Relaxed crystal structures

MoCu3Ga3 (R-3m), relaxed in r2SCAN:
{"group": "R-3m", "cell": {"a": 5.482, "c": 12.26}, "sites": [["Mo", "3a", 0, 0, 0], ["Cu", "9e", 0.5, 0, 0], ["Ga", "9d", 0.5, 0, 0.5]]}

MoZn3Ga3 (R-3m), relaxed in r2SCAN:
{"group": "R-3m", "cell": {"a": 5.478, "c": 12.89}, "sites": [["Mo", "3a", 0, 0, 0], ["Zn", "9e", 0.5, 0, 0], ["Ga", "9d", 0.5, 0, 0.5]]}

W3MoC3 (P63mc), relaxed in r2SCAN:
{"group": "P6_3mc", "cell": {"a": 2.894, "c": 21.81}, "sites": [["Mo", "2b", "1/3", "2/3", 0], ["W", "2b", "1/3", "2/3", 0.129], ["W", "2b", "1/3", "2/3", 0.2593], ["W", "2b", "1/3", "2/3", 0.3889], ["C", "2b", "1/3", "2/3", 0.5633], ["C", "2b", "1/3", "2/3", 0.6942], ["C", "2b", "1/3", "2/3", 0.8251]]}

Au3MoTe3 (Pm), relaxed in PBEsol:
{"group": "Pm", "cell": {"a": 6.224, "b": 3.559, "c": 14.161, "beta": 95.95}, "sites": [["Mo", "1a", 0, 0, 0], ["Mo", "1b", 0.501, 0.5, 0.0052], ["Te", "1a", 0.3588, 0, 0.13], ["Te", "1b", 0.866, 0.5, 0.1264], ["Te", "1a", 0.3075, 0, 0.8787], ["Te", "1b", 0.7994, 0.5, 0.8754], ["Au", "1a", 0.3515, 0, 0.3222], ["Te", "1a", 0.888, 0, 0.342], ["Au", "1b", 0.1868, 0.5, 0.4548], ["Au", "1b", 0.6289, 0.5, 0.4333], ["Au", "1a", 0.478, 0, 0.5693], ["Au", "1a", 0.9196, 0, 0.5498], ["Au", "1b", 0.7524, 0.5, 0.6818], ["Te", "1b", 0.2201, 0.5, 0.6622]]}

MoCu3Ga3 (R3), relaxed in r2SCAN:
{"group": "R3", "cell": {"a": 7.206, "c": 6.521}, "sites": [["Mo", "3a", 0, 0, 0], ["Cu", "9b", 0.4478, 0.1385, -0.034], ["Ga", "9b", 0.5976, 0.8652, 0.9598]]}

MoZn3Ga3 (R3), relaxed in r2SCAN:
{"group": "R3", "cell": {"a": 7.618, "c": 6.483}, "sites": [["Mo", "3a", 0, 0, 0], ["Zn", "9b", 0.4324, 0.1744, 0.9759], ["Ga", "9b", 0.5876, 0.8307, 0.9801]]}
